Relaxed structures: Fd-3m YNi2(111) on I4/mcm CuAl2(110)

1 cell of YNi2(111) on 1 of CuAl2(110), with [1-10] along [001]; the film is strained by −2.6% and −4.6% in the plane and +2.9% along its normal. The learned potential PET-MAD placed the film on the substrate, for up to three pairs of terminations. DFT then relaxed up to 6 Å on each side of the interface, with the rest of the substrate held and the rest of the film rigid, and the same atoms of each slab alone.

The interface (12 Al, 6 Cu, 12 Ni and 6 Y atoms), relaxed in r2SCAN+rVV10:
36
Lattice="4.7912 0 0 2.3956 4.2355 0 0 0 38.4" pbc="T T F"
Al 4.783 0.748 7.044
Al 4.786 3.497 7.042
Al 2.391 2.121 8.293
Cu 1.195 0.005 9.178
Cu 3.589 0.005 9.181
Al 4.786 2.123 9.881
Al 2.392 0.781 11.277
Al 2.393 3.469 11.275
Al 4.791 2.118 12.601
Cu 3.594 0.002 13.357
Cu 3.591 4.232 13.353
Al 2.392 2.119 14.177
Al 4.803 3.453 15.423
Al 4.784 0.755 15.453
Al 2.381 2 16.964
Cu 3.577 4.123 17.465
Cu 5.997 4.131 17.478
Al 4.773 1.978 18.802
Ni 2.389 3.163 19.377
Y 2.376 0.481 19.931
Ni 3.603 2.528 21.443
Ni 5.956 2.526 21.439
Ni 4.779 0.409 21.46
Y 2.39 0.425 23.009
Ni 4.782 1.828 23.544
Y 2.386 3.227 24.08
Ni 4.785 3.224 25.648
Ni 1.188 1.109 25.651
Ni 3.584 1.106 25.652
Y 2.388 3.225 27.181
Ni 2.388 0.394 27.729
Y 4.784 1.8 28.318
Ni 2.388 1.793 29.833
Ni 3.581 3.915 29.837
Ni 5.98 3.915 29.837
Y 4.786 1.812 31.399

The strained slab of Fd-3m YNi2(111) alone (12 Ni and 6 Y atoms), relaxed in r2SCAN+rVV10:
18
Lattice="4.7912 0 0 2.3956 4.2355 0 0 0 25.6" pbc="T T F"
Y 2.367 0.463 6.929
Ni 2.372 3.272 6.896
Ni 4.769 0.453 8.76
Ni 3.577 2.558 8.769
Ni 5.958 2.557 8.769
Y 2.373 0.442 10.202
Ni 4.764 1.843 10.847
Y 2.369 3.25 11.388
Ni 1.172 1.136 12.94
Ni 3.568 1.133 12.941
Ni 4.769 3.251 12.937
Y 2.372 3.252 14.47
Ni 2.372 0.421 15.018
Y 4.768 1.827 15.607
Ni 2.372 1.82 17.122
Ni 3.565 3.942 17.126
Ni 5.964 3.942 17.127
Y 4.77 1.839 18.688

The interface (12 Al, 6 Cu, 12 Ni and 6 Y atoms), relaxed in r2SCAN+rVV10:
36
Lattice="4.7912 0 0 2.3956 4.2355 0 0 0 38.4" pbc="T T F"
Al 4.788 2.121 7.463
Cu 1.197 0.002 7.901
Cu 3.594 0 7.898
Al 2.395 2.119 8.611
Al 4.79 0.754 10.004
Al 4.79 3.489 10.002
Al 2.396 2.118 11.337
Cu 1.198 0 12.089
Cu 3.593 0 12.089
Al 4.791 2.118 12.859
Al 2.407 0.746 14.207
Al 2.397 3.516 14.228
Al 4.803 2.129 15.413
Cu 1.221 0.014 16.478
Cu 3.601 0.015 16.461
Al 2.413 2.122 16.626
Al 4.804 2.324 18.284
Al 2.415 3.708 18.732
Y 2.413 0.887 19.362
Ni 4.811 0.921 20.765
Ni 3.633 3 20.776
Ni 5.989 3.003 20.775
Y 2.416 0.893 22.397
Ni 4.809 2.292 22.878
Y 2.414 3.701 23.43
Ni 1.216 1.587 24.991
Ni 3.611 1.583 24.991
Ni 4.812 3.702 24.988
Y 2.415 3.701 26.546
Ni 2.415 0.873 27.052
Y 4.81 2.275 27.709
Ni 1.228 0.165 29.142
Ni 3.599 0.164 29.144
Ni 2.415 2.261 29.15
Y 4.812 2.259 30.978
Ni 2.418 3.69 31.015

The strained slab of Fd-3m YNi2(111) alone (12 Ni and 6 Y atoms), relaxed in r2SCAN+rVV10:
18
Lattice="4.7912 0 0 2.3956 4.2355 0 0 0 25.6" pbc="T T F"
Y 2.428 0.912 6.899
Ni 4.832 0.907 8.46
Ni 3.629 3.033 8.464
Ni 6.038 3.036 8.476
Y 2.43 0.911 9.978
Ni 4.822 2.313 10.542
Y 2.428 3.719 11.129
Ni 1.23 1.604 12.66
Ni 3.625 1.601 12.66
Ni 4.826 3.72 12.657
Y 2.429 3.719 14.215
Ni 2.429 0.891 14.721
Y 4.824 2.293 15.378
Ni 1.242 0.182 16.811
Ni 3.613 0.181 16.813
Ni 2.429 2.278 16.819
Y 4.826 2.277 18.647
Ni 2.432 3.708 18.684

The interface (12 Al, 6 Cu, 12 Ni and 6 Y atoms), relaxed in r2SCAN+rVV10:
36
Lattice="4.7912 0 0 2.3956 4.2355 0 0 0 38.4" pbc="T T F"
Al 4.788 2.121 6.821
Cu 1.197 0.002 7.26
Cu 3.594 0 7.256
Al 2.395 2.119 7.969
Al 4.79 0.754 9.362
Al 4.79 3.489 9.361
Al 2.396 2.118 10.695
Cu 1.198 0 11.447
Cu 3.593 0 11.447
Al 4.791 2.118 12.217
Al 2.388 0.78 13.541
Al 2.393 3.464 13.539
Al 4.793 2.122 14.89
Cu 3.589 0.016 15.629
Cu 3.6 4.212 15.668
Al 2.353 2.134 16.458
Al 4.789 0.948 17.615
Al 4.852 3.729 17.954
Ni 4.064 0.418 19.742
Y 1.856 1.968 19.84
Ni 4.15 1.872 21.682
Ni 2.95 3.995 21.685
Ni 5.307 3.976 21.705
Y 1.733 1.863 23.122
Ni 4.117 3.255 23.775
Y 4.122 0.428 24.317
Ni 1.732 0.43 25.87
Ni 2.927 2.547 25.873
Ni 5.323 2.55 25.873
Y 4.127 0.431 27.403
Ni 1.731 1.836 27.951
Y 4.127 3.241 28.54
Ni 2.928 1.121 30.059
Ni 5.32 1.121 30.059
Ni 6.523 3.235 30.055
Y 4.129 3.253 31.621
